Relaxed structures from a DFT study of Ge on Mo's site at the 1/2⟨111⟩ edge dislocation in Mo (Im-3m)

They can include metastable forms and reference structures, such as a clean host or a free molecule. Learned potentials proposed many of the starting structures, and made any amorphous part.

The defect in the dipole's cell (GeMo608), relaxed in PBEsol with the first 427 atoms held:
609
Lattice="39.4671 0 0 0.48 30.9928 -2.5555 0 0 7.6665" pbc="T T T"
Mo 0.737 15.525 -1.279
Mo 3.352 15.666 -1.283
Mo 16.553 15.688 -1.271
Mo 5.978 15.79 -1.285
Mo 13.926 15.808 -1.269
Mo 8.623 15.868 -1.281
Mo 11.278 15.875 -1.274
Mo 29.684 19.533 -1.282
Mo 27.104 19.623 -1.289
Mo 32.266 19.604 -1.273
Mo 24.531 19.795 -1.278
Mo 34.839 19.768 -1.281
Mo 37.435 19.928 -1.289
Mo 21.933 19.953 -1.27
Mo 0.596 20.058 -1.292
Mo 19.305 20.083 -1.265
Mo 3.249 20.169 -1.292
Mo 16.651 20.191 -1.264
Mo 5.921 20.255 -1.288
Mo 8.605 20.305 -1.281
Mo 11.294 20.31 -1.274
Mo 13.979 20.27 -1.267
Mo 27.971 24.166 -1.327
Mo 25.057 24.304 -1.307
Mo 22.265 24.427 -1.293
Mo 37.087 24.398 -1.264
Mo 19.516 24.539 -1.283
Mo 39.84 24.508 -1.276
Mo 3.116 24.606 -1.279
Mo 16.776 24.633 -1.279
Mo 5.853 24.684 -1.278
Mo 8.585 24.732 -1.278
Mo 11.314 24.739 -1.277
Mo 14.043 24.704 -1.277
Mo 28.253 28.445 -1.284
Mo 31.094 28.434 -1.273
Mo 33.944 28.545 -1.273
Mo 25.401 28.574 -1.285
Mo 22.545 28.731 -1.287
Mo 36.798 28.696 -1.271
Mo 39.632 28.833 -1.274
Mo 19.711 28.874 -1.284
Mo 2.982 28.958 -1.275
Mo 16.897 29.002 -1.282
Mo 5.782 29.067 -1.276
Mo 8.563 29.141 -1.276
Mo 14.105 29.103 -1.283
Mo 11.332 29.156 -1.281
Mo 31.349 24.154 -1.236
Mo 34.287 24.279 -1.249
Mo 7.921 9.15 -0.061
Mo 0.536 0.027 -0.001
Mo 17.433 0.123 -0.001
Mo 3.369 0.162 -0.002
Mo 6.193 0.287 -0.003
Mo 14.602 0.259 -0.001
Mo 8.998 0.365 -0.001
Mo 11.792 0.355 -0.001
Mo 37.024 4.211 -0.005
Mo 0.342 4.321 -0.009
Mo 3.151 4.448 -0.015
Mo 6.005 4.602 -0.018
Mo 14.806 4.567 0.015
Mo 11.882 4.737 0
Mo 8.942 4.756 -0.001
Mo 36.887 8.604 0.007
Mo 39.581 8.703 0.005
Mo 2.783 8.817 0
Mo 5.402 8.957 -0.021
Mo 10.372 9.237 0.008
Mo 36.768 13.08 0.011
Mo 39.395 13.207 0.009
Mo 2.541 13.349 0.006
Mo 5.145 13.5 0.004
Mo 7.76 13.626 0.002
Mo 13.021 13.609 -0.001
Mo 10.391 13.67 0
Mo 34.056 17.456 -0.006
Mo 36.662 17.604 -0.008
Mo 39.271 17.75 -0.011
Mo 2.426 17.883 -0.013
Mo 18.353 17.864 0.012
Mo 5.066 17.995 -0.012
Mo 15.719 17.981 0.014
Mo 7.724 18.072 -0.007
Mo 10.396 18.096 0.002
Mo 13.065 18.064 0.01
Mo 28.889 21.777 -0.039
Mo 31.322 21.8 0.047
Mo 26.404 21.953 -0.046
Mo 33.816 21.99 0.031
Mo 23.836 22.123 -0.01
Mo 36.407 22.143 0.001
Mo 21.19 22.253 0.002
Mo 39.064 22.264 -0.007
Mo 2.286 22.367 -0.008
Mo 15.813 22.448 0.007
Mo 18.508 22.36 0.006
Mo 4.986 22.452 -0.007
Mo 7.693 22.509 -0.004
Mo 10.401 22.529 0.001
Mo 13.109 22.507 0.004
Mo 30.154 26.221 -0.002
Mo 27.205 26.314 -0.014
Mo 33.105 26.345 0.016
Mo 24.314 26.489 -0.017
Mo 35.979 26.508 0.014
Mo 21.483 26.634 -0.013
Mo 38.8 26.642 0.008
Mo 2.124 26.756 0.004
Mo 18.688 26.756 -0.007
Mo 4.898 26.854 0.002
Mo 7.657 26.924 0.001
Mo 10.407 26.95 0
Mo 13.156 26.926 -0.003
Mo 15.914 26.857 -0.004
Mo 32.944 30.681 0
Mo 35.763 30.797 -0.001
Mo 38.594 30.931 -0.001
Mo 12.836 9.119 0.058
Mo 4.847 6.682 1.25
Mo 7.726 6.818 1.226
Mo 26.007 24.257 1.242
Mo 36.157 2.006 1.274
Mo 38.969 2.127 1.272
Mo 2.33 2.26 1.269
Mo 5.179 2.408 1.269
Mo 8.033 2.543 1.271
Mo 13.721 2.477 1.281
Mo 10.875 2.571 1.279
Mo 36.044 6.367 1.277
Mo 38.785 6.46 1.275
Mo 2.066 6.567 1.267
Mo 14.068 6.742 1.31
Mo 11.056 6.852 1.3
Mo 35.934 10.801 1.29
Mo 38.594 10.906 1.29
Mo 1.764 11.03 1.288
Mo 4.369 11.178 1.281
Mo 6.945 11.353 1.271
Mo 12.107 11.42 1.286
Mo 9.524 11.462 1.274
Mo 35.846 15.293 1.283
Mo 38.463 15.43 1.279
Mo 1.608 15.573 1.275
Mo 4.225 15.71 1.271
Mo 6.857 15.822 1.271
Mo 14.804 15.772 1.287
Mo 9.509 15.879 1.276
Mo 12.163 15.86 1.284
Mo 30.546 19.54 1.279
Mo 27.963 19.579 1.267
Mo 25.39 19.734 1.272
Mo 33.125 19.651 1.282
Mo 35.701 19.825 1.271
Mo 22.803 19.905 1.283
Mo 20.184 20.042 1.288
Mo 38.308 19.973 1.265
Mo 1.477 20.097 1.264
Mo 4.138 20.201 1.263
Mo 14.872 20.248 1.29
Mo 17.538 20.157 1.291
Mo 6.814 20.276 1.27
Mo 9.502 20.311 1.276
Mo 12.19 20.302 1.284
Mo 29.027 24.149 1.255
Mo 32.351 24.185 1.327
Mo 35.228 24.321 1.302
Mo 23.188 24.387 1.257
Mo 38.007 24.436 1.286
Mo 1.288 24.542 1.279
Mo 20.43 24.503 1.27
Mo 4.029 24.635 1.277
Mo 17.689 24.604 1.276
Mo 6.765 24.704 1.276
Mo 9.495 24.739 1.278
Mo 12.223 24.732 1.278
Mo 14.953 24.684 1.278
Mo 29.2 28.429 1.274
Mo 26.354 28.522 1.272
Mo 32.042 28.46 1.282
Mo 34.896 28.595 1.284
Mo 23.495 28.68 1.269
Mo 37.745 28.743 1.284
Mo 20.653 28.828 1.27
Mo 1.106 28.876 1.282
Mo 3.917 28.997 1.28
Mo 17.833 28.961 1.272
Mo 6.712 29.097 1.28
Mo 12.255 29.145 1.275
Mo 15.033 29.074 1.272
Mo 9.486 29.154 1.278
Mo 37.95 4.246 2.55
Mo 1.275 4.361 2.545
Mo 4.096 4.495 2.539
Mo 6.971 4.659 2.537
Mo 6.254 9.014 2.521
Mo 8.748 9.203 2.507
Mo 34.926 17.504 2.549
Mo 37.531 17.654 2.547
Mo 0.676 17.796 2.544
Mo 3.303 17.923 2.542
Mo 5.95 18.025 2.544
Mo 29.695 21.763 2.547
Mo 27.233 21.879 2.495
Mo 24.703 22.072 2.538
Mo 0.491 22.3 2.548
Mo 3.185 22.398 2.547
Mo 5.887 22.475 2.549
Mo 25.269 26.432 2.539
Mo 22.421 26.589 2.541
Mo 19.617 26.718 2.547
Mo 1.48 0.072 2.554
Mo 4.312 0.206 2.554
Mo 15.544 0.216 2.554
Mo 7.13 0.321 2.553
Mo 12.727 0.331 2.556
Mo 9.93 0.373 2.554
Mo 35.176 4.148 2.552
Mo 12.871 4.684 2.567
Mo 9.923 4.78 2.555
Mo 37.787 8.635 2.562
Mo 1.008 8.739 2.56
Mo 3.665 8.86 2.552
Mo 13.665 9.045 2.599
Mo 11.18 9.222 2.593
Mo 37.646 13.12 2.566
Mo 0.801 13.253 2.564
Mo 3.409 13.399 2.561
Mo 6.015 13.547 2.559
Mo 13.892 13.569 2.553
Mo 8.635 13.652 2.557
Mo 11.269 13.661 2.556
Mo 32.312 17.377 2.552
Mo 19.227 17.82 2.566
Mo 16.6 17.945 2.569
Mo 13.952 18.041 2.567
Mo 8.614 18.086 2.55
Mo 11.287 18.092 2.56
Mo 32.148 21.854 2.614
Mo 34.668 22.046 2.574
Mo 22.076 22.214 2.556
Mo 37.289 22.186 2.553
Mo 19.405 22.326 2.561
Mo 16.712 22.421 2.562
Mo 8.596 22.52 2.553
Mo 11.304 22.526 2.557
Mo 14.012 22.491 2.56
Mo 31.135 26.246 2.554
Mo 28.195 26.261 2.554
Mo 34.071 26.401 2.572
Mo 36.924 26.555 2.568
Mo 39.732 26.682 2.562
Mo 3.05 26.791 2.558
Mo 16.837 26.826 2.55
Mo 5.819 26.882 2.557
Mo 8.574 26.938 2.556
Mo 11.323 26.948 2.554
Mo 14.074 26.907 2.552
Mo 33.881 30.716 2.556
Mo 36.706 30.841 2.555
Mo 39.539 30.976 2.555
Mo 34.292 1.935 3.829
Mo 37.092 2.045 3.829
Mo 0.443 2.17 3.827
Mo 3.277 2.308 3.824
Mo 14.674 2.425 3.839
Mo 6.132 2.458 3.825
Mo 8.98 2.568 3.826
Mo 11.822 2.555 3.837
Mo 36.957 6.397 3.832
Mo 0.233 6.494 3.828
Mo 2.987 6.605 3.816
Mo 5.788 6.724 3.801
Mo 8.73 6.847 3.791
Mo 36.823 10.834 3.845
Mo 39.476 10.945 3.845
Mo 2.636 11.076 3.842
Mo 5.231 11.236 3.833
Mo 7.805 11.399 3.826
Mo 12.967 11.376 3.841
Mo 10.387 11.468 3.835
Mo 34.094 15.213 3.839
Mo 36.719 15.337 3.837
Mo 39.334 15.478 3.833
Mo 2.48 15.62 3.828
Mo 15.679 15.732 3.841
Mo 5.101 15.752 3.825
Mo 7.739 15.848 3.828
Mo 13.045 15.837 3.841
Mo 10.394 15.881 3.835
Mo 28.822 19.548 3.825
Mo 31.406 19.565 3.838
Mo 26.245 19.673 3.825
Mo 33.982 19.707 3.835
Mo 23.668 19.852 3.836
Mo 36.566 19.879 3.825
Mo 21.06 19.999 3.843
Mo 39.184 20.016 3.82
Mo 2.362 20.134 3.819
Mo 18.423 20.121 3.846
Mo 5.028 20.23 3.821
Mo 15.762 20.221 3.846
Mo 7.709 20.293 3.827
Mo 10.398 20.313 3.834
Mo 13.085 20.288 3.841
Mo 30.25 24.149 3.846
Mo 26.979 24.205 3.786
Mo 24.119 24.346 3.808
Mo 21.346 24.466 3.824
Mo 38.925 24.473 3.838
Mo 2.202 24.575 3.833
Mo 18.602 24.572 3.83
Mo 4.942 24.661 3.832
Mo 7.675 24.72 3.832
Mo 10.405 24.741 3.833
Mo 13.133 24.72 3.833
Mo 15.864 24.66 3.832
Mo 30.148 28.426 3.835
Mo 27.305 28.478 3.828
Mo 32.991 28.498 3.837
Mo 24.448 28.627 3.825
Mo 35.848 28.646 3.84
Mo 21.598 28.781 3.825
Mo 38.689 28.789 3.839
Mo 2.045 28.918 3.836
Mo 18.771 28.919 3.827
Mo 4.851 29.034 3.835
Mo 15.964 29.04 3.828
Mo 7.638 29.122 3.835
Mo 13.179 29.128 3.829
Mo 10.409 29.159 3.832
Mo 12.106 6.833 3.881
Mo 33.33 24.232 3.87
Mo 36.161 24.359 3.853
Mo 2.425 0.117 5.11
Mo 5.254 0.248 5.109
Mo 16.488 0.17 5.109
Mo 8.065 0.348 5.109
Mo 13.663 0.298 5.111
Mo 10.86 0.369 5.109
Mo 36.099 4.179 5.106
Mo 38.878 4.283 5.103
Mo 2.211 4.403 5.099
Mo 5.047 4.546 5.093
Mo 13.843 4.626 5.127
Mo 7.948 4.712 5.099
Mo 10.895 4.772 5.108
Mo 38.685 8.668 5.117
Mo 1.898 8.776 5.114
Mo 4.54 8.907 5.101
Mo 7.095 9.082 5.061
Mo 9.574 9.234 5.087
Mo 35.888 13.042 5.121
Mo 38.521 13.163 5.121
Mo 1.672 13.3 5.119
Mo 4.277 13.45 5.115
Mo 14.762 13.523 5.107
Mo 6.886 13.59 5.114
Mo 12.146 13.64 5.111
Mo 9.513 13.667 5.112
Mo 33.185 17.413 5.106
Mo 35.794 17.554 5.105
Mo 38.4 17.703 5.101
Mo 1.55 17.84 5.099
Mo 17.478 17.906 5.124
Mo 4.184 17.96 5.098
Mo 14.837 18.013 5.123
Mo 6.836 18.051 5.101
Mo 9.504 18.094 5.109
Mo 12.177 18.081 5.118
Mo 28.059 21.819 5.053
Mo 30.495 21.768 5.135
Mo 25.558 22.018 5.081
Mo 35.532 22.096 5.119
Mo 22.958 22.17 5.108
Mo 38.174 22.226 5.106
Mo 1.388 22.334 5.103
Mo 20.299 22.291 5.116
Mo 4.085 22.426 5.103
Mo 17.611 22.392 5.118
Mo 6.79 22.494 5.105
Mo 9.499 22.527 5.11
Mo 12.207 22.519 5.113
Mo 14.913 22.471 5.117
Mo 29.181 26.228 5.112
Mo 32.129 26.291 5.121
Mo 26.233 26.372 5.093
Mo 23.365 26.541 5.095
Mo 35.029 26.457 5.126
Mo 37.864 26.6 5.121
Mo 1.196 26.72 5.116
Mo 20.548 26.677 5.101
Mo 3.974 26.824 5.113
Mo 17.761 26.792 5.105
Mo 6.739 26.905 5.112
Mo 9.491 26.947 5.111
Mo 12.239 26.94 5.108
Mo 14.993 26.884 5.107
Mo 32.009 30.654 5.112
Mo 34.821 30.755 5.111
Mo 37.65 30.886 5.111
Mo 12.011 9.179 5.168
Mo 32.975 21.922 5.159
Mo 6.746 6.771 6.35
Mo 35.223 1.969 6.385
Mo 38.03 2.085 6.383
Mo 1.385 2.214 6.382
Mo 4.227 2.357 6.38
Mo 15.628 2.372 6.396
Mo 7.084 2.505 6.384
Mo 12.77 2.521 6.391
Mo 9.927 2.575 6.386
Mo 37.871 6.428 6.387
Mo 1.149 6.53 6.381
Mo 3.913 6.644 6.367
Mo 13.098 6.794 6.433
Mo 9.837 6.851 6.375
Mo 37.71 10.868 6.401
Mo 0.888 10.987 6.401
Mo 3.505 11.125 6.396
Mo 6.089 11.297 6.385
Mo 13.826 11.325 6.396
Mo 8.665 11.438 6.381
Mo 11.248 11.452 6.396
Mo 34.971 15.251 6.394
Mo 37.592 15.383 6.391
Mo 19.166 15.548 -1.275
Mo 26.002 4.092 0.006
Mo 28.74 4.064 -0.002
Mo 31.498 4.063 -0.002
Mo 34.253 4.121 -0.004
Mo 23.24 4.176 0.005
Mo 20.463 4.283 0.007
Mo 17.657 4.411 0.012
Mo 26.072 8.508 0.016
Mo 28.762 8.475 0.013
Mo 31.474 8.481 0.001
Mo 34.184 8.527 0.006
Mo 23.378 8.579 -0.031
Mo 20.671 8.673 -0.007
Mo 18 8.784 -0.007
Mo 15.366 8.925 0.017
Mo 28.774 12.896 -0.009
Mo 31.456 12.915 0.004
Mo 26.121 12.959 -0.011
Mo 34.12 12.976 0.009
Mo 23.473 13.051 -0.016
Mo 20.847 13.176 -0.012
Mo 18.234 13.319 -0.009
Mo 15.631 13.473 -0.004
Mo 28.802 17.338 -0.002
Mo 31.436 17.349 -0.004
Mo 26.178 17.432 -0.001
Mo 23.573 17.574 0.003
Mo 20.968 17.729 0.008
Mo 30.147 30.626 -0.001
Mo 27.348 30.669 -0.003
Mo 24.532 30.781 0.001
Mo 21.698 30.926 -0.002
Mo 30.586 1.849 1.275
Mo 25.041 1.932 1.282
Mo 27.822 1.852 1.277
Mo 33.363 1.905 1.274
Mo 22.24 2.035 1.285
Mo 19.424 2.172 1.285
Mo 16.58 2.319 1.284
Mo 25.121 6.314 1.279
Mo 27.852 6.268 1.278
Mo 30.576 6.263 1.277
Mo 33.308 6.298 1.277
Mo 22.386 6.397 1.278
Mo 19.647 6.497 1.283
Mo 16.888 6.612 1.295
Mo 27.882 10.7 1.271
Mo 30.569 10.689 1.277
Mo 33.257 10.725 1.285
Mo 22.533 10.844 1.261
Mo 25.2 10.756 1.264
Mo 19.889 10.955 1.265
Mo 17.269 11.093 1.269
Mo 14.682 11.264 1.281
Mo 27.911 15.143 1.268
Mo 30.562 15.12 1.276
Mo 25.268 15.22 1.267
Mo 33.215 15.18 1.283
Mo 22.645 15.359 1.273
Mo 20.036 15.497 1.278
Mo 17.425 15.642 1.284
Mo 21.572 8.64 2.533
Mo 24.25 8.554 2.529
Mo 27.006 12.934 2.545
Mo 24.351 13.02 2.538
Mo 21.727 13.122 2.544
Mo 19.104 13.27 2.545
Mo 18.379 0.075 2.554
Mo 24.16 4.143 2.557
Mo 26.916 4.077 2.558
Mo 29.664 4.052 2.554
Mo 32.415 4.079 2.553
Mo 21.401 4.255 2.564
Mo 18.594 4.365 2.565
Mo 15.764 4.511 2.571
Mo 26.947 8.494 2.573
Mo 29.669 8.472 2.554
Mo 32.375 8.492 2.562
Mo 35.089 8.55 2.56
Mo 18.886 8.745 2.551
Mo 16.237 8.874 2.561
Mo 29.674 12.903 2.553
Mo 32.346 12.929 2.562
Mo 35.006 13.008 2.566
Mo 16.499 13.421 2.551
Mo 29.682 17.333 2.553
Mo 27.051 17.389 2.554
Mo 24.441 17.527 2.558
Mo 21.839 17.677 2.561
Mo 28.283 30.645 2.554
Mo 31.074 30.638 2.556
Mo 25.473 30.741 2.554
Mo 22.642 30.876 2.556
Mo 28.739 1.848 3.833
Mo 25.97 1.899 3.836
Mo 31.511 1.86 3.83
Mo 23.178 1.998 3.838
Mo 20.364 2.126 3.84
Mo 17.531 2.269 3.84
Mo 26.042 6.277 3.823
Mo 28.76 6.262 3.83
Mo 31.486 6.271 3.835
Mo 34.22 6.317 3.833
Mo 23.316 6.386 3.844
Mo 20.559 6.46 3.832
Mo 17.814 6.575 3.847
Mo 26.099 10.748 3.809
Mo 28.779 10.69 3.826
Mo 31.465 10.695 3.838
Mo 34.151 10.747 3.842
Mo 23.431 10.795 3.824
Mo 20.767 10.918 3.815
Mo 18.14 11.041 3.824
Mo 15.539 11.204 3.83
Mo 28.791 15.121 3.827
Mo 31.448 15.134 3.834
Mo 26.146 15.19 3.822
Mo 23.518 15.309 3.824
Mo 20.904 15.451 3.832
Mo 18.296 15.594 3.837
Mo 15.015 6.693 3.859
Mo 19.326 0.029 5.109
Mo 25.082 4.112 5.115
Mo 27.837 4.06 5.114
Mo 30.58 4.055 5.11
Mo 33.335 4.098 5.109
Mo 22.314 4.209 5.115
Mo 19.53 4.324 5.119
Mo 16.711 4.459 5.125
Ge 25.163 8.528 5.106
Mo 27.892 8.482 5.116
Mo 30.57 8.473 5.114
Mo 33.288 8.508 5.116
Mo 22.438 8.611 5.095
Mo 35.985 8.576 5.118
Mo 19.778 8.707 5.101
Mo 17.109 8.828 5.111
Mo 14.515 8.981 5.138
Mo 27.895 12.919 5.103
Mo 30.566 12.905 5.112
Mo 25.234 12.991 5.096
Mo 33.235 12.95 5.119
Mo 22.592 13.097 5.095
Mo 19.973 13.222 5.099
Mo 17.365 13.37 5.104
Mo 30.557 17.333 5.109
Mo 27.926 17.359 5.109
Mo 25.309 17.474 5.113
Mo 22.706 17.627 5.116
Mo 20.1 17.772 5.12
Mo 29.213 30.633 5.112
Mo 26.411 30.699 5.109
Mo 23.587 30.829 5.111
Mo 20.749 30.97 5.11
Mo 29.666 1.842 6.387
Mo 26.896 1.873 6.392
Mo 32.435 1.88 6.385
Mo 24.111 1.962 6.393
Mo 21.308 2.084 6.394
Mo 18.478 2.218 6.396
Mo 24.203 6.322 6.402
Mo 26.929 6.295 6.381
Mo 29.671 6.258 6.393
Mo 32.395 6.284 6.387
Mo 35.134 6.34 6.389
Mo 21.473 6.429 6.393
Mo 18.732 6.535 6.394
Mo 15.956 6.652 6.412
Mo 26.971 10.693 6.37
Mo 29.673 10.689 6.391
Mo 32.359 10.706 6.392
Mo 24.302 10.799 6.384
Mo 35.045 10.774 6.401
Mo 21.648 10.877 6.376
Mo 19.013 10.997 6.374
Mo 16.403 11.146 6.384
Mo 29.679 15.118 6.384
Mo 27.027 15.161 6.379
Mo 32.332 15.153 6.392
Mo 24.392 15.265 6.38
Mo 21.777 15.398 6.385

The defect in the perfect supercell (GeMo215), relaxed in PBEsol with the first 40 atoms held:
216
Lattice="21.6841 0 0 10.8421 19.9182 3.8332 0 0 7.6665" pbc="T T T"
Mo 13.553 0 0
Mo 14.456 0 2.556
Mo 14.456 8.853 2.556
Mo 9.035 13.279 2.556
Mo 11.746 13.279 2.556
Mo 14.456 13.279 2.556
Mo 17.167 13.279 2.556
Mo 13.553 2.213 3.833
Mo 13.553 6.639 3.833
Mo 13.553 11.066 3.833
Mo 21.684 15.492 3.833
Mo 24.395 15.492 3.833
Mo 27.105 15.492 3.833
Mo 12.649 0 5.111
Mo 12.649 8.853 5.111
Mo 9.939 13.279 5.111
Mo 12.649 13.279 5.111
Mo 15.36 13.279 5.111
Mo 18.07 13.279 5.111
Mo 23.491 17.705 5.111
Mo 26.202 17.705 5.111
Mo 11.746 11.066 6.389
Mo 14.456 11.066 6.389
Mo 19.877 15.492 6.389
Mo 22.588 15.492 6.389
Mo 25.298 15.492 6.389
Mo 28.009 15.492 6.389
Mo 13.553 8.853 7.667
Mo 10.842 13.279 7.667
Mo 13.553 13.279 7.667
Mo 16.263 13.279 7.667
Mo 24.395 17.705 7.667
Mo 12.649 11.066 8.944
Mo 15.36 11.066 8.944
Mo 20.781 15.492 8.944
Mo 23.491 15.492 8.944
Mo 26.202 15.492 8.944
Mo 28.912 15.492 8.944
Mo 22.588 17.705 10.222
Mo 25.298 17.705 10.222
Mo 5.422 0 0.004
Mo 8.13 0.002 0.001
Mo 10.842 0 0.001
Mo 18.976 0.001 0
Mo 1.799 2.193 1.292
Mo 4.5 2.234 1.27
Mo 7.23 2.209 1.285
Mo 9.935 2.216 1.277
Mo 12.651 2.212 1.279
Mo 15.359 2.213 1.278
Mo 18.072 2.215 1.275
Mo 20.779 2.213 1.28
Mo 7.23 6.64 1.284
Mo 9.936 6.637 1.277
Mo 12.651 6.641 1.279
Mo 15.359 6.64 1.278
Mo 20.78 6.639 1.279
Mo 23.484 6.656 1.29
Mo 22.602 4.426 2.534
Mo 0.904 0.002 2.555
Mo 3.618 -0.001 2.561
Mo 6.314 0.012 2.555
Mo 9.034 -0.001 2.558
Mo 11.744 0.001 2.555
Mo 17.167 0 2.556
Mo 19.88 0.001 2.556
Mo 3.625 4.425 2.58
Mo 6.317 4.428 2.571
Mo 9.032 4.425 2.557
Mo 11.745 4.426 2.557
Mo 14.455 4.426 2.556
Mo 17.172 4.427 2.552
Mo 19.879 4.427 2.556
Mo 6.314 8.84 2.553
Mo 22.588 8.85 2.554
Mo 9.034 8.853 2.557
Mo 11.745 8.852 2.555
Mo 17.168 8.852 2.555
Mo 19.88 8.853 2.554
Mo 25.299 8.854 2.559
Mo 22.587 13.277 2.556
Mo 28.008 13.277 2.556
Mo 2.71 2.209 3.836
Mo 5.423 2.212 3.836
Mo 8.13 2.214 3.834
Mo 10.842 2.214 3.834
Mo 16.264 2.214 3.833
Mo 18.976 2.214 3.834
Mo 21.683 2.212 3.833
Mo 5.423 6.641 3.835
Mo 8.13 6.639 3.834
Mo 10.842 6.639 3.834
Mo 16.263 6.639 3.833
Mo 18.976 6.639 3.833
Mo 21.682 6.641 3.832
Mo 24.396 6.644 3.833
Mo 8.13 11.064 3.833
Mo 10.842 11.065 3.834
Mo 16.263 11.065 3.833
Mo 18.976 11.065 3.834
Mo 21.683 11.07 3.837
Mo 24.394 11.059 3.833
Mo 27.106 11.069 3.831
Mo 10.842 15.492 3.835
Mo 13.554 15.493 3.834
Mo 16.263 15.492 3.834
Mo 18.973 15.493 3.835
Mo 29.817 15.493 3.833
Mo 13.554 19.915 3.834
Mo 1.806 0 5.109
Mo 4.517 0.003 5.113
Mo 7.225 0 5.113
Mo 9.938 0.001 5.112
Mo 15.36 0.001 5.112
Mo 18.072 0 5.11
Mo 20.791 0.012 5.115
Mo 4.503 4.427 5.135
Mo 7.227 4.426 5.112
Mo 9.934 4.426 5.115
Mo 12.651 4.426 5.111
Mo 15.36 4.426 5.11
Mo 18.074 4.427 5.111
Mo 20.789 4.425 5.097
Mo 23.48 4.427 5.088
Mo 20.792 8.841 5.112
Mo 7.226 8.851 5.111
Mo 9.939 8.853 5.112
Mo 15.362 8.851 5.112
Mo 18.071 8.854 5.109
Mo 23.488 8.854 5.107
Mo 26.201 8.851 5.113
Mo 7.229 13.28 5.111
Mo 20.781 13.277 5.111
Mo 23.493 13.281 5.111
Mo 26.201 13.278 5.11
Mo 9.941 17.708 5.113
Mo 12.65 17.708 5.113
Mo 15.36 17.707 5.111
Mo 18.072 17.707 5.111
Mo 20.78 17.704 5.111
Mo 28.913 17.705 5.112
Mo 3.621 2.197 6.378
Mo 6.326 2.214 6.388
Mo 9.033 2.214 6.391
Mo 11.747 2.213 6.389
Mo 14.454 2.212 6.388
Mo 17.17 2.216 6.39
Mo 19.876 2.213 6.384
Mo 22.603 2.23 6.4
Mo 6.326 6.64 6.388
Mo 9.034 6.638 6.392
Mo 11.747 6.64 6.389
Mo 14.455 6.641 6.388
Mo 17.17 6.636 6.39
Mo 19.876 6.643 6.383
Mo 22.605 6.619 6.398
Mo 25.307 6.66 6.376
Mo 6.322 11.063 6.388
Mo 9.035 11.066 6.389
Mo 17.168 11.067 6.389
Mo 19.876 11.064 6.39
Mo 22.587 11.064 6.39
Mo 25.298 11.063 6.388
Mo 9.035 15.491 6.389
Mo 11.746 15.493 6.39
Mo 14.455 15.49 6.389
Mo 17.166 15.494 6.389
Mo -0.001 0 7.666
Mo 16.264 0.001 7.666
Ge 2.711 4.426 7.668
Mo 5.449 4.426 7.674
Mo 8.128 4.427 7.671
Mo 10.847 4.426 7.668
Mo 13.553 4.426 7.667
Mo 16.259 4.427 7.665
Mo 18.978 4.426 7.663
Mo 21.657 4.427 7.66
Mo 5.423 8.853 7.669
Mo 8.13 8.852 7.667
Mo 10.842 8.852 7.668
Mo 16.264 8.852 7.666
Mo 18.976 8.851 7.667
Mo 21.684 8.853 7.663
Mo 24.394 8.856 7.667
Mo 8.131 13.278 7.667
Mo 18.974 13.278 7.665
Mo 21.684 13.279 7.666
Mo 24.394 13.278 7.666
Mo 27.105 13.279 7.666
Mo 10.841 17.703 7.67
Mo 13.553 17.712 7.667
Mo 16.265 17.701 7.664
Mo 18.972 17.706 7.667
Mo 21.684 17.706 7.667
Mo 27.106 17.706 7.666
Mo 29.818 17.707 7.668
Mo 4.503 6.623 8.935
Mo 18.073 6.638 8.942
Mo 7.229 11.066 8.944
Mo 9.939 11.066 8.945
Mo 18.07 11.066 8.945
Mo 20.783 11.062 8.946
Mo 23.491 11.064 8.945
Mo 26.201 11.065 8.944
Mo 9.94 15.494 8.944
Mo 12.65 15.49 8.947
Mo 15.36 15.494 8.944
Mo 18.071 15.491 8.945
Mo 19.876 13.28 10.221
Mo 25.297 13.281 10.22
Mo 11.746 17.706 10.223
Mo 14.457 17.707 10.222
Mo 17.165 17.709 10.221
Mo 19.877 17.705 10.222
Mo 28.009 17.706 10.222
Mo 30.719 17.706 10.223
